Relaxed point defects in Na2MoTe4O12 (C2/c)

Each is one defect in a periodic cell, named by the atoms that it adds and removes. Nearby atoms may have rearranged, and its site needn't be the most stable one. Unless it was free, the lattice is the bulk crystal's, which may come from another functional.

Te in place of one O atom (Mo6Na12O71Te25, charge +5, atomic moments summing to 0.7 μB), loosely relaxed in r2SCAN:
114
Lattice="-2.8698 0 10.953 8.679 -8.7125 -0.0543 8.679 8.7125 -0.0543" pbc="T T T"
Te 14.4 -1.932 0.648
Te 5.736 -4.636 0.735
O 12.627 -2.518 0.684
O 4.022 0.629 0.726
O 11.135 -0.008 0.847
Te 5.898 1.127 0.754
O 12.667 3.369 0.777
O 11.184 5.817 0.811
Te 9.932 1.519 0.851
O 11.291 -5.727 0.978
Te 1.293 -1.373 0.979
Te 10.016 -4.2 1.054
O 8.376 0.613 1.319
O 8.441 6.414 1.342
O 8.53 -5.171 1.478
O 8.61 3.687 1.485
O 8.545 -2.126 1.579
O 8.482 -7.954 1.688
O 6.302 -6.393 1.668
O 6.252 5.133 1.732
O 6.188 -0.539 1.765
Na 12.929 1.298 2.214
Na 4.291 4.23 2.521
O 5.11 -3.637 2.637
Na 4.238 -1.484 2.597
O 13.833 -0.901 2.628
O 10.528 1.943 2.587
Mo 7.891 4.776 2.622
Na 11.538 -1.572 2.747
O 1.946 -0.982 2.703
Mo 7.832 -0.993 2.66
O 5.245 2.039 2.677
Na 11.514 4.161 2.678
Mo 7.888 -6.774 2.818
O 10.664 -3.776 2.77
Na 2.88 1.357 2.93
O 9.549 -0.56 3.549
O 9.648 5.157 3.546
O 9.549 -6.445 3.744
O 7.286 -5.017 3.921
O 7.106 -2.039 3.857
O 7.298 3.696 3.855
O 7.431 6.485 3.882
O 7.09 -7.754 4.005
O 7.419 0.718 3.96
O 4.484 -5.601 4.271
Te 5.798 -4.035 4.329
Te 14.541 -1.354 4.305
Te 5.881 1.702 4.405
O 4.722 5.776 4.411
O 4.649 0.164 4.474
O 11.734 0.69 4.505
Te 9.795 1.105 4.464
Te 1.325 -1.981 4.602
O 3.255 3.306 4.554
Te 10.189 -4.752 4.685
O 3.185 -2.225 4.77
Te 12.794 1.882 5.648
O 11.281 -3.414 6.085
Te 4.383 4.675 6.091
Te 4.313 -0.848 6.174
O 9.703 0.111 6.214
O 9.783 5.679 6.286
Te 8.632 -1.525 6.408
O 2.541 0.006 6.389
Te 0.802 0.958 6.362
O 11.347 2.726 6.378
Te 8.806 4.014 6.433
O 1.374 2.754 6.488
O 7.061 -0.659 6.873
O 7.368 2.073 6.942
O 7.155 4.851 6.876
O 7.411 7.592 6.854
O 7.239 -3.444 6.976
O 4.99 6.271 7.108
O 4.931 0.738 7.168
O 5.584 -5.66 7.318
Mo 6.742 6.418 7.939
Na 3.001 -4.239 8.09
O 3.722 -1.859 8.15
O 9.4 -1.874 8.089
Na 11.738 -1.451 8.061
Mo 6.606 1.03 8.11
O 3.831 3.862 8.122
Te 6.028 -7.894 8.174
Mo 6.638 -4.489 8.217
O 0.666 0.75 8.176
Na 10.229 1.514 8.22
O 9.399 3.731 8.177
Na 10.202 -4.211 8.336
Na 3.13 1.661 8.28
O 12.65 0.722 8.526
Na 1.508 -1.372 8.626
O 8.297 6.191 9.005
O 8.08 -5.122 9.113
O 8.232 0.62 9.089
O 6.036 7.823 9.084
O 5.893 2.143 9.243
O 5.649 -3.603 9.34
O 6.004 -0.608 9.405
O 6.024 5.168 9.46
Te 4.463 4.236 9.845
O 5.819 -6.906 9.899
Te 4.457 -1.506 9.851
O 3.254 5.762 9.936
O 3.184 -5.832 10.013
O 3.28 0.064 10.011
Te 8.702 -1.029 10.078
O 10.485 -0.413 10.149
O 1.848 2.645 10.107
O 1.823 -3.426 10.208
Te 8.714 4.633 10.169
Te 12.712 1.254 10.423
Te 0.175 1.911 10.386

Te in place of one O atom (Mo6Na12O71Te25, charge -1, atomic moments summing to 0.9 μB), loosely relaxed in r2SCAN:
114
Lattice="-2.8698 0 10.953 8.679 -8.7125 -0.0543 8.679 8.7125 -0.0543" pbc="T T T"
Te 5.836 -4.842 0.648
Te 14.493 -1.891 0.646
O 12.726 3.243 0.577
O 12.695 -2.433 0.704
Te 5.773 1.115 0.718
O 3.988 0.535 0.783
O 11.303 -5.543 0.94
Te 1.451 -1.647 0.908
O 11.261 0.044 0.891
O 11.204 5.385 0.874
Te 10.06 1.598 0.964
Te 8.846 -7.869 1.148
Te 10.017 -4.044 1.085
O 8.539 6.201 1.315
O 8.527 0.661 1.369
O 8.488 -4.938 1.59
O 8.559 -2.071 1.555
O 8.546 3.52 1.649
O 6.279 -0.513 1.713
O 6.266 5.182 1.73
O 6.207 -6.289 1.851
Na 13.018 1.306 2.445
O 5.191 -3.65 2.588
Na 4.407 -1.487 2.555
O 2.152 -1.274 2.634
O 13.907 -0.894 2.647
Na 4.294 4.275 2.559
Mo 7.918 -0.927 2.702
O 10.738 1.994 2.665
O 5.135 2.068 2.703
Mo 7.915 4.754 2.691
O 10.724 -3.658 2.775
Na 11.606 4.161 2.806
Na 11.599 -1.489 2.862
Na 2.829 1.355 2.897
Mo 7.778 -6.466 3.074
O 9.554 -0.604 3.622
O 9.591 5.091 3.642
O 9.602 -6.27 3.864
O 7.131 -1.936 3.881
O 7.379 0.797 3.896
O 7.107 3.801 3.915
O 7.458 6.536 3.878
O 7.159 -7.743 4.035
O 7.357 -4.819 4.096
O 4.631 -5.615 4.325
Te 14.582 -1.319 4.344
Te 5.679 -4.003 4.358
Te 5.826 1.656 4.398
O 4.652 0.081 4.469
O 11.888 0.348 4.527
O 4.743 5.831 4.477
Te 1.488 -1.96 4.622
O 3.27 -2.541 4.676
Te 10.155 1.037 4.661
O 3.282 3.428 4.722
Te 10.19 -4.677 4.831
O 11.246 2.472 5.939
Te 13.056 1.906 6.009
Te 4.32 -0.984 6.194
O 2.546 -0.412 6.218
Te 4.434 4.773 6.202
O 11.358 -3.281 6.277
O 9.824 5.728 6.307
Te 8.596 -1.618 6.447
O 9.792 -0.062 6.358
Te 8.698 4.144 6.367
Te 0.072 1.36 6.563
O 1.246 2.944 6.586
O 7.186 -6.428 6.811
O 7.064 -0.695 6.898
O 7.156 5.022 6.9
O 7.174 -3.682 7.041
O 7.242 2.039 7.022
O 7.428 7.781 6.973
O 4.857 -5.182 7.05
O 4.856 0.623 7.215
O 4.993 6.398 7.188
O 12.418 0.96 7.749
Na 11.618 -1.365 7.822
Na 2.98 -4.226 8.037
O 9.444 3.676 8.01
Mo 6.487 -4.846 8.144
O 9.292 -2.015 8.142
Na 2.931 1.607 8.122
Mo 6.676 6.723 8.127
O 3.705 -1.946 8.171
Mo 6.528 0.959 8.173
Na 10.133 1.484 8.21
O 3.81 3.787 8.189
Na 1.401 -1.351 8.265
O 0.636 0.936 8.297
Na 10.176 -4.211 8.401
O 5.931 -6.613 9.105
O 8.121 -5.134 9.144
O 8.177 0.579 9.125
O 8.245 6.265 9.118
O 5.649 -3.848 9.294
O 5.816 2.033 9.341
O 5.968 7.837 9.268
O 5.951 -0.726 9.417
O 6.021 5.075 9.433
Te 13.104 1.151 9.582
Te 4.371 -1.56 9.882
O 11.998 2.739 9.883
Te 4.468 4.207 9.891
O 3.276 5.767 9.947
O 10.501 -0.442 10.042
O 3.244 0.035 9.962
O 1.835 -3.438 10.062
Te 8.788 4.548 10.091
Te 8.731 -1.041 10.152
O 1.809 2.588 10.19
Te 0.019 2 10.295

Te in place of one O atom (Mo6Na12O71Te25, charge -3, atomic moments summing to 2.8 μB), loosely relaxed in r2SCAN:
114
Lattice="-2.8698 0 10.953 8.679 -8.7125 -0.0543 8.679 8.7125 -0.0543" pbc="T T T"
Te 14.502 -1.961 0.645
O 12.731 3.193 0.556
Te 5.812 -4.817 0.652
O 12.684 -2.435 0.663
O 3.991 0.578 0.833
Te 5.771 1.144 0.757
O 11.098 5.264 0.837
Te 10.116 6.987 0.844
O 11.291 -5.459 0.927
O 11.319 0.034 0.893
Te 10.089 1.559 0.968
Te 9.976 -3.981 1.082
Te 8.964 -7.889 1.189
O 8.491 6.154 1.307
O 8.566 0.586 1.352
O 8.491 -4.96 1.559
O 8.485 -2.128 1.628
O 6.27 -0.491 1.722
O 8.489 3.453 1.67
O 6.212 -6.302 1.822
O 6.16 5.139 1.755
Na 13.001 1.301 2.45
Na 4.222 4.291 2.543
O 5.137 -3.651 2.559
O 2.163 -1.433 2.618
Na 4.43 -1.419 2.637
O 13.912 -0.899 2.638
O 10.752 1.982 2.641
Mo 7.89 4.727 2.643
Mo 7.897 -0.915 2.745
O 5.175 2.153 2.668
O 10.691 -3.61 2.773
Na 11.55 4.129 2.816
Na 11.597 -1.454 2.858
Na 2.92 1.402 3.01
Mo 7.767 -6.454 3.056
O 9.533 -0.681 3.656
O 7.426 0.859 3.842
O 9.581 4.993 3.767
O 9.583 -6.24 3.87
O 7.039 -1.88 3.928
O 7.414 6.473 3.889
O 7.148 -7.719 4.036
O 7.314 -4.792 4.047
O 7.062 3.646 4.04
O 4.61 -5.621 4.282
Te 5.628 -3.982 4.348
Te 14.563 -1.329 4.339
Te 6.008 1.932 4.346
O 4.608 0.181 4.443
O 4.693 5.85 4.482
Te 1.459 -2.05 4.621
O 11.906 0.277 4.563
O 3.264 -2.537 4.716
O 3.263 3.463 4.675
Te 10.178 -4.643 4.826
Te 10.147 0.894 4.812
Te 13.081 1.956 6.001
O 11.259 2.447 5.992
Te 4.311 -0.826 6.067
O 2.524 -0.3 6.224
Te 4.436 4.76 6.186
O 11.359 -3.307 6.295
O 9.824 -0.14 6.4
Te 8.723 4.1 6.364
O 9.821 5.718 6.355
Te 8.39 -1.904 6.537
Te 0.09 1.389 6.552
O 1.272 2.96 6.569
O 7.217 -6.372 6.813
O 4.87 -5.104 6.945
O 7.227 -3.511 6.936
O 7.172 4.973 6.911
O 7.027 -0.727 6.951
O 7.307 2.018 6.978
O 7.455 7.744 6.958
O 4.877 0.711 7.2
O 4.999 6.378 7.182
Na 11.544 -1.312 7.712
O 12.496 0.976 7.785
Na 3.008 -4.178 8.008
O 9.48 3.661 8.029
Mo 6.547 0.965 8.143
Na 2.931 1.586 8.115
Mo 6.696 6.689 8.113
Mo 6.498 -4.832 8.166
O 9.271 -2.08 8.196
O 3.669 -1.941 8.218
Na 1.401 -1.33 8.209
Na 10.159 1.446 8.201
O 3.838 3.759 8.165
O 0.632 0.961 8.285
Na 10.247 -4.2 8.413
O 8.23 -5.042 9.12
O 8.186 0.589 9.12
O 8.263 6.215 9.101
O 5.986 -6.568 9.163
O 6.003 7.818 9.248
O 5.672 -3.827 9.286
O 5.871 2.091 9.297
O 5.924 -0.667 9.427
O 6.029 5.066 9.44
Te 13.141 1.186 9.61
O 3.358 -5.938 9.924
Te 4.341 -1.507 9.888
Te 4.492 4.15 9.873
O 3.289 5.706 9.943
O 10.516 -0.44 9.976
O 3.211 0.077 9.969
O 1.809 -3.477 10.112
Te 8.752 -1.044 10.118
Te 8.773 4.463 10.053
O 1.837 2.632 10.19
Te 0.029 2.108 10.277

Te in place of one Na atom (Mo6Na11O72Te25, charge +5), loosely relaxed in r2SCAN:
114
Lattice="-2.8698 0 10.953 8.679 -8.7125 -0.0543 8.679 8.7125 -0.0543" pbc="T T T"
Te 5.83 -4.712 0.637
Te 5.754 0.93 0.591
O 12.709 3.416 0.633
O 12.687 -2.281 0.735
Te 14.506 -1.739 0.698
O 11.327 0.122 0.91
O 4.026 0.312 0.931
Te 10.086 1.632 0.944
O 2.601 -2.813 1.111
Te 9.935 -3.886 1.197
O 8.585 0.606 1.248
Te 1.364 -1.342 1.261
O 2.725 3.005 1.415
O 8.5 6.423 1.37
O 8.769 -7.782 1.53
O 8.492 -4.992 1.451
O 8.816 -2.178 1.457
O 6.437 -0.719 1.545
O 6.319 -6.385 1.642
O 8.526 3.681 1.618
O 6.272 5.317 1.768
Na 4.522 -1.656 2.488
Na 13.057 1.312 2.484
Mo 7.898 -6.743 2.634
O 5.32 -3.869 2.616
Mo 8.028 -0.951 2.589
O 13.948 -0.924 2.71
O 10.719 2.023 2.665
Na 11.697 4.113 2.748
Na 4.329 4.58 2.651
Mo 7.855 4.814 2.729
O 4.941 2.141 2.849
O 10.622 -3.556 2.927
Te 2.89 1.808 2.864
Na 11.63 -1.388 2.995
O 1.73 -1.065 3.211
O 9.626 -6.34 3.556
O 9.564 -0.485 3.601
O 7.356 0.828 3.618
O 9.642 5.031 3.623
O 7.273 -7.865 3.797
O 7.289 -1.969 3.753
O 7.072 3.799 3.901
O 7.45 -5.163 3.955
O 7.599 6.554 3.973
O 3.126 3.154 4.333
O 4.72 -5.822 4.413
Te 5.872 -4.269 4.366
Te 14.707 -1.276 4.396
O 4.802 -0.052 4.449
Te 5.899 1.567 4.437
O 3.463 -2.969 4.509
O 11.891 0.48 4.597
O 4.87 5.867 4.615
Te 1.784 -2.302 4.709
Te 10.139 1.155 4.658
Te 10.101 -4.695 4.759
O 2.522 -0.815 5.812
O 11.323 -3.545 5.976
Te 13.016 1.846 6.082
O 11.245 2.497 6.137
Te 4.503 -1.08 6.184
O 9.741 0.069 6.348
Te 4.521 4.826 6.32
O 9.671 5.802 6.276
Te 8.599 -1.497 6.417
O 1.229 2.727 6.403
Te -0.084 1.281 6.465
Te 8.415 4.079 6.515
O 7.111 -6.456 6.799
O 7.004 -0.563 6.769
O 6.98 5.159 6.916
O 7.271 -3.738 7.053
O 4.71 0.563 7.112
O 7.119 2.2 7.081
O 4.892 -5.198 7.155
O 7.149 7.925 7.159
O 4.796 6.419 7.321
Na 2.877 -4.289 7.969
O 3.679 -1.96 8.038
Na 11.565 -1.222 8.045
O 9.276 -1.904 8.106
O 12.453 0.935 8.071
Na 2.966 1.716 8.094
Mo 6.468 -4.812 8.15
Na 10.076 -4.117 8.24
Mo 6.48 0.975 8.207
O 9.228 3.874 8.18
O 3.705 3.963 8.19
Na 1.381 -1.394 8.301
O 0.542 0.911 8.269
Na 10.133 1.594 8.347
Mo 6.501 6.825 8.333
O 8.231 -5.223 9.1
O 8.059 0.665 9.137
O 8.147 6.456 9.206
O 6.027 -6.524 9.325
O 5.785 -3.73 9.32
O 5.908 -0.756 9.27
O 5.572 1.962 9.287
O 5.966 5.094 9.459
O 5.782 7.873 9.504
Te 4.374 -1.638 9.77
Te 13.118 1.358 9.771
O 3.283 -5.787 9.878
O 3.167 -0.057 9.868
Te 4.367 4.3 9.927
O 10.5 -0.332 10.046
Te -0.005 1.841 9.987
O 3.251 5.883 10.017
O 1.805 -3.261 10.122
O 1.8 2.328 10.137
Te 8.769 -1.004 10.233
Te 8.735 4.809 10.233

Te in place of one Na atom (Mo6Na11O72Te25, charge +3), loosely relaxed in r2SCAN:
114
Lattice="-2.8698 0 10.953 8.679 -8.7125 -0.0543 8.679 8.7125 -0.0543" pbc="T T T"
Te 14.422 -1.806 0.622
Te 5.846 0.938 0.555
O 12.709 3.428 0.635
Te 5.838 -4.726 0.689
O 12.685 -2.48 0.747
O 11.326 -5.749 0.922
O 11.234 0.004 0.878
Te 10.113 1.591 0.948
Te 10.09 -4.223 1.007
O 2.62 -2.841 1.001
Te 1.416 -1.307 1.085
O 4.108 0.438 1.174
O 8.545 -5.148 1.411
O 8.538 0.735 1.401
O 8.639 -7.908 1.524
O 8.772 -2.07 1.498
O 8.556 6.503 1.518
O 6.412 -0.68 1.584
O 8.71 3.783 1.556
O 6.285 -6.375 1.676
O 6.375 5.236 1.716
Na 4.435 -1.645 2.493
Na 13.071 1.325 2.54
Na 4.343 4.585 2.54
Mo 8.023 -0.964 2.602
Mo 7.908 -6.823 2.666
O 5.194 -3.802 2.691
O 10.711 -3.808 2.736
O 13.84 -0.964 2.67
O 10.781 1.997 2.657
O 5.051 2.391 2.745
Mo 7.955 4.859 2.661
Na 11.519 -1.52 2.79
O 2.108 -0.936 2.798
Na 11.586 4.222 2.818
Te 3.297 1.478 3
O 9.602 -0.501 3.635
O 9.513 -6.509 3.673
O 9.601 5.176 3.696
O 7.135 -7.899 3.794
O 7.277 -1.984 3.789
O 7.302 0.814 3.833
O 7.172 3.644 3.795
O 7.403 -5.126 3.928
O 7.409 6.445 4.01
O 4.435 0.491 4.243
Te 5.874 -4.208 4.389
Te 14.543 -1.323 4.37
Te 6.054 1.982 4.42
O 3.158 3.026 4.417
O 4.667 -5.745 4.455
O 11.911 0.511 4.649
Te 10.125 1.122 4.646
O 4.745 5.795 4.556
Te 10.1 -4.856 4.667
O 3.181 -2.423 4.846
Te 1.368 -1.906 4.759
O 11.264 -3.623 6.005
Te 12.991 1.882 6.077
Te 4.225 -0.952 6.227
O 11.239 2.539 6.184
O 9.737 0.066 6.345
Te 4.442 4.76 6.287
Te 8.622 -1.53 6.431
O 2.497 -0.297 6.353
O 1.165 2.757 6.414
O 9.698 5.81 6.424
Te -0.103 1.265 6.491
Te 8.564 4.214 6.509
O 7.07 -6.484 6.842
O 7.359 -3.789 7.02
O 7.045 -0.721 6.951
O 7.263 2.06 6.991
O 6.991 5.083 6.972
O 7.15 7.851 7.039
O 4.909 -5.156 7.173
O 4.862 0.665 7.223
O 4.77 6.357 7.272
Na 2.884 -4.259 7.943
O 3.839 -1.989 7.993
Na 2.853 1.612 7.967
Mo 6.509 -4.825 8.116
O 9.361 -1.936 8.114
Na 11.627 -1.243 8.085
O 12.424 0.966 8.112
Na 10.091 -4.185 8.162
Mo 6.526 0.986 8.151
O 3.737 3.845 8.176
O 9.27 3.809 8.188
Mo 6.51 6.78 8.249
O 0.493 0.91 8.26
Na 10.116 1.597 8.253
Na 1.411 -1.339 8.355
O 8.246 -5.24 9.11
O 8.182 0.578 9.128
O 8.13 6.448 9.166
O 5.855 -3.682 9.27
O 5.845 2.073 9.317
O 5.723 7.867 9.346
O 6.023 -6.483 9.379
O 5.929 -0.67 9.472
O 5.939 5.126 9.505
Te 4.461 -1.701 9.788
Te 13.122 1.37 9.802
O 3.317 -5.746 9.923
O 3.131 -0.164 9.898
Te 4.381 4.238 9.909
O 3.209 5.791 9.96
O 1.826 -3.262 10.086
Te 8.691 -1.05 10.117
O 10.493 -0.471 10.13
Te -0.047 1.86 10.102
O 1.819 2.21 10.167
Te 8.759 4.784 10.2

Te in place of one Na atom (Mo6Na11O72Te25, charge +2, atomic moments summing to 0.9 μB), loosely relaxed in r2SCAN:
114
Lattice="-2.8698 0 10.953 8.679 -8.7125 -0.0543 8.679 8.7125 -0.0543" pbc="T T T"
Te 5.812 0.951 0.59
O 12.705 3.42 0.635
Te 5.831 -4.729 0.686
O 12.658 -2.453 0.702
Te 14.443 -1.878 0.656
O 11.269 -5.721 0.853
O 11.243 0.012 0.872
Te 10.109 1.591 0.932
Te 10.052 -4.191 0.994
O 2.621 -2.814 1.009
Te 1.431 -1.282 1.068
O 4.072 0.403 1.17
O 8.522 -5.135 1.408
O 8.537 0.73 1.375
O 8.631 -7.901 1.517
O 8.744 -2.053 1.535
O 8.554 6.515 1.464
O 6.382 -0.645 1.643
O 8.741 3.759 1.566
O 6.278 -6.375 1.672
O 6.281 5.209 1.72
Na 4.417 -1.654 2.509
Na 13.07 1.301 2.515
Na 4.32 4.499 2.53
Mo 8.002 -0.937 2.637
O 10.781 1.982 2.645
Mo 8.016 4.918 2.594
Mo 7.903 -6.815 2.663
O 5.188 -3.798 2.692
O 10.716 -3.817 2.715
O 13.837 -0.979 2.664
Na 11.509 -1.523 2.755
O 2.088 -0.886 2.785
O 5.067 2.282 2.763
Na 11.568 4.199 2.836
Te 3.301 1.38 3.064
O 9.615 -0.504 3.64
O 9.514 -6.515 3.666
O 7.123 -7.889 3.783
O 7.264 -1.97 3.819
O 7.363 0.826 3.847
O 9.662 5.144 3.795
O 7.403 -5.119 3.919
O 7.218 3.619 3.929
O 7.423 6.461 3.985
O 4.316 0.318 4.271
Te 5.869 -4.21 4.387
Te 14.546 -1.339 4.363
Te 6.195 2.112 4.415
O 3.166 2.997 4.444
O 4.664 -5.744 4.451
O 4.755 5.774 4.549
O 11.917 0.522 4.644
Te 10.128 1.125 4.635
Te 10.122 -4.875 4.667
Te 1.362 -1.951 4.801
O 3.199 -2.399 4.882
O 11.281 -3.622 6.006
Te 12.987 1.882 6.078
Te 4.207 -0.894 6.164
O 11.241 2.546 6.2
O 9.748 0.077 6.338
Te 4.455 4.744 6.277
Te 8.625 -1.515 6.416
O 2.483 -0.265 6.394
O 1.149 2.765 6.416
Te -0.105 1.256 6.491
Te 8.592 4.193 6.528
O 9.714 5.807 6.485
O 7.062 -6.491 6.836
O 7.059 -0.697 6.948
O 7.27 2.082 6.943
O 7.336 -3.78 6.985
O 7.012 5.07 6.962
O 7.156 7.83 7.023
O 4.901 -5.16 7.171
O 4.866 0.708 7.215
O 4.787 6.345 7.257
Na 2.892 -4.231 7.949
O 3.829 -1.976 8.015
Na 2.835 1.594 7.973
Mo 6.511 -4.82 8.096
O 9.368 -1.955 8.081
Na 11.639 -1.263 8.112
Mo 6.521 1.02 8.124
O 12.439 0.957 8.112
Na 10.11 -4.177 8.174
O 0.485 0.898 8.246
O 3.741 3.82 8.165
O 9.268 3.8 8.235
Mo 6.522 6.766 8.239
Na 10.125 1.576 8.275
Na 1.432 -1.318 8.375
O 8.242 -5.234 9.076
O 8.158 0.615 9.118
O 8.141 6.443 9.161
O 5.867 -3.691 9.262
O 5.868 2.129 9.292
O 5.732 7.859 9.331
O 6.024 -6.481 9.392
O 5.919 -0.621 9.458
O 5.943 5.114 9.487
Te 4.456 -1.665 9.777
Te 13.122 1.364 9.805
O 3.32 -5.75 9.924
O 3.119 -0.149 9.93
Te 4.393 4.209 9.891
O 3.211 5.754 9.955
O 1.824 -3.26 10.099
Te 8.72 -1.016 10.101
O 10.487 -0.41 10.062
Te -0.079 1.886 10.117
O 1.788 2.227 10.188
Te 8.76 4.78 10.195

Te in place of one Mo atom (Mo5Na12O72Te25, charge -2), loosely relaxed in r2SCAN:
114
Lattice="-2.8698 0 10.953 8.679 -8.7125 -0.0543 8.679 8.7125 -0.0543" pbc="T T T"
Te 5.751 -4.894 0.662
O 12.689 -2.419 0.718
Te 14.481 -1.853 0.669
Te 5.785 1.034 0.684
O 12.595 3.382 0.656
O 4.014 0.429 0.789
O 11.285 -5.748 0.904
Te 10.121 -4.162 0.946
O 11.25 0.07 0.913
O 2.551 -2.812 0.978
Te 10.065 1.632 0.975
Te 1.233 -1.115 1.06
O 8.554 -5.068 1.24
O 8.733 -8.176 1.417
O 8.519 0.727 1.421
O 8.479 6.489 1.406
O 8.685 -2.023 1.527
O 14.804 2.129 1.471
O 8.696 3.76 1.553
O 6.31 -0.581 1.724
O 6.295 5.226 1.73
Na 4.292 -1.611 2.429
Na 12.972 1.292 2.514
O 13.897 -0.904 2.601
Na 4.36 4.275 2.613
Te 7.958 -6.895 2.681
O 5.196 -3.814 2.68
O 10.725 -3.815 2.689
Mo 7.962 -0.951 2.684
O 5.204 2.038 2.685
O 10.717 2.038 2.686
Mo 7.961 4.859 2.685
O 2.019 -0.901 2.768
Na 11.562 4.274 2.758
Na 11.627 -1.612 2.938
Na 2.952 1.291 2.855
O 9.612 -0.58 3.646
O 9.625 5.227 3.641
O 7.241 -2.026 3.838
O 7.223 3.762 3.817
O 7.174 -8.169 3.942
O 7.402 0.726 3.948
O 1.126 2.13 3.902
O 7.442 6.493 3.959
O 7.365 -5.071 4.125
Te 14.685 -1.117 4.309
Te 5.801 -4.161 4.422
O 13.373 -2.812 4.391
Te 5.857 1.632 4.395
O 4.635 -5.744 4.464
O 4.671 0.07 4.458
O 3.231 -2.417 4.649
O 11.908 0.431 4.581
Te 10.172 -4.896 4.706
Te 1.439 -1.852 4.702
Te 10.137 1.035 4.686
O 3.332 3.39 4.718
Te 4.327 -1.018 6.149
Te 13.032 1.867 6.096
Te 4.377 4.893 6.079
O 11.27 -3.273 6.214
O 11.244 2.444 6.168
O 2.566 -0.402 6.263
O 9.808 -0.055 6.378
O 9.829 5.772 6.365
Te 8.645 -1.633 6.458
O 1.174 2.846 6.534
Te 8.63 4.228 6.451
Te -0.02 1.275 6.553
O 7.108 -6.536 6.934
O 7.093 -0.736 6.898
O 7.101 5.153 6.917
O 7.257 -3.778 7.024
O 7.234 2.021 6.998
O 7.261 7.911 6.998
O 4.875 -5.227 7.179
O 4.878 0.581 7.198
O 4.901 6.488 7.189
Na 2.883 -4.251 8.044
Na 11.599 -1.366 7.976
O 12.436 0.871 8.042
Na 2.924 1.582 8.04
O 9.309 3.761 8.109
Mo 6.526 -4.869 8.161
O 3.752 -2.03 8.156
O 9.3 -2.029 8.167
Mo 6.525 0.947 8.161
O 3.745 3.762 8.216
Mo 6.528 6.83 8.161
Na 10.169 -4.25 8.278
Na 1.455 -1.365 8.346
O 0.618 0.87 8.278
Na 10.129 1.579 8.285
O 8.178 -5.227 9.143
O 8.174 0.583 9.124
O 8.156 6.484 9.132
O 5.798 -3.776 9.298
O 5.817 2.022 9.325
O 5.798 7.915 9.321
O 5.944 -6.533 9.391
O 5.96 -0.736 9.423
O 5.952 5.156 9.405
Te 13.072 1.274 9.768
O 11.876 2.843 9.79
Te 4.408 -1.634 9.864
O 3.245 -0.056 9.944
Te 4.424 4.231 9.873
O 3.225 5.773 9.958
O 1.785 -3.279 10.115
O 10.485 -0.4 10.059
Te 8.725 -1.017 10.172
Te 0.019 1.866 10.224
O 1.807 2.443 10.155
Te 8.675 4.892 10.246

Te in place of one Mo atom (Mo5Na12O72Te25, charge -1, atomic moments summing to 0.9 μB), loosely relaxed in r2SCAN:
114
Lattice="-2.8698 0 10.953 8.679 -8.7125 -0.0543 8.679 8.7125 -0.0543" pbc="T T T"
Te 5.752 -4.85 0.647
Te 14.468 -1.865 0.649
O 12.68 -2.444 0.71
Te 5.789 1.029 0.695
O 12.629 3.352 0.693
O 4.015 0.433 0.79
O 11.29 -5.746 0.913
O 11.249 0.065 0.902
Te 10.114 -4.199 0.982
O 2.536 -2.773 0.96
Te 10.059 1.62 0.973
Te 1.255 -1.116 1.085
O 8.754 -8.038 1.419
O 8.55 -5.141 1.37
O 8.517 0.706 1.417
O 8.481 6.522 1.419
O 8.681 -2.053 1.53
O 8.692 3.775 1.544
O 6.208 -6.522 1.604
O 6.31 -0.592 1.727
O 6.298 5.229 1.726
Na 4.292 -1.594 2.441
Na 12.979 1.308 2.491
O 13.888 -0.884 2.586
Na 4.375 4.268 2.612
Te 7.961 -6.822 2.683
O 5.187 -3.798 2.673
O 10.734 -3.798 2.697
Mo 7.962 -0.971 2.683
O 5.209 2.028 2.688
O 10.712 2.027 2.682
Mo 7.961 4.865 2.684
O 2.032 -0.885 2.783
Na 11.547 4.268 2.76
Na 11.628 -1.594 2.925
Na 2.943 1.306 2.876
O 9.611 -0.591 3.643
O 9.622 5.229 3.644
O 9.718 -6.52 3.763
O 7.243 -2.055 3.835
O 7.227 3.777 3.823
O 7.169 -8.036 3.948
O 7.44 6.524 3.948
O 7.372 -5.143 3.998
O 7.404 0.705 3.952
Te 14.664 -1.117 4.284
Te 5.81 -4.198 4.387
O 13.385 -2.772 4.408
Te 5.863 1.619 4.397
O 4.632 -5.744 4.457
O 4.672 0.064 4.467
O 11.908 0.435 4.58
Te 10.169 -4.851 4.721
O 3.241 -2.445 4.658
Te 1.453 -1.865 4.721
Te 10.132 1.03 4.675
O 3.293 3.356 4.681
Te 13.021 1.862 6.108
Te 4.394 4.881 6.094
O 11.268 -3.311 6.18
Te 4.341 -1.027 6.157
O 11.24 2.449 6.176
O 2.572 -0.423 6.263
O 9.808 -0.058 6.373
O 9.825 5.76 6.378
Te 8.636 -1.627 6.452
Te -0.029 1.262 6.541
O 1.166 2.84 6.498
Te 8.626 4.217 6.461
O 7.105 -6.541 6.921
O 7.087 -0.728 6.895
O 7.091 5.145 6.911
O 7.251 -3.791 7.012
O 7.239 2.028 7.004
O 7.256 7.897 7.006
O 4.875 -5.234 7.183
O 4.877 0.578 7.201
O 4.882 6.463 7.199
Na 2.891 -4.253 8.036
Na 11.582 -1.356 7.968
Na 2.932 1.582 8.035
O 12.436 0.879 8.053
O 9.288 3.785 8.145
Mo 6.526 -4.873 8.161
O 3.758 -2.031 8.164
O 9.294 -2.032 8.159
Mo 6.525 0.95 8.162
O 3.765 3.785 8.177
Mo 6.527 6.813 8.161
Na 10.162 -4.252 8.284
O 0.619 0.879 8.268
Na 10.121 1.58 8.287
Na 1.47 -1.354 8.353
O 8.179 -5.233 9.139
O 8.175 0.58 9.12
O 8.173 6.46 9.123
O 5.804 -3.788 9.31
O 5.812 2.027 9.321
O 5.801 7.898 9.317
O 5.945 -6.537 9.406
O 5.966 -0.729 9.427
O 5.962 5.146 9.412
Te 13.08 1.263 9.782
O 11.882 2.839 9.823
Te 4.416 -1.627 9.87
O 3.245 -0.058 9.949
Te 4.426 4.218 9.861
O 3.228 5.761 9.943
O 1.784 -3.317 10.146
O 10.48 -0.421 10.058
O 1.813 2.448 10.147
Te 8.712 -1.027 10.164
Te 0.032 1.863 10.214
Te 8.656 4.878 10.228
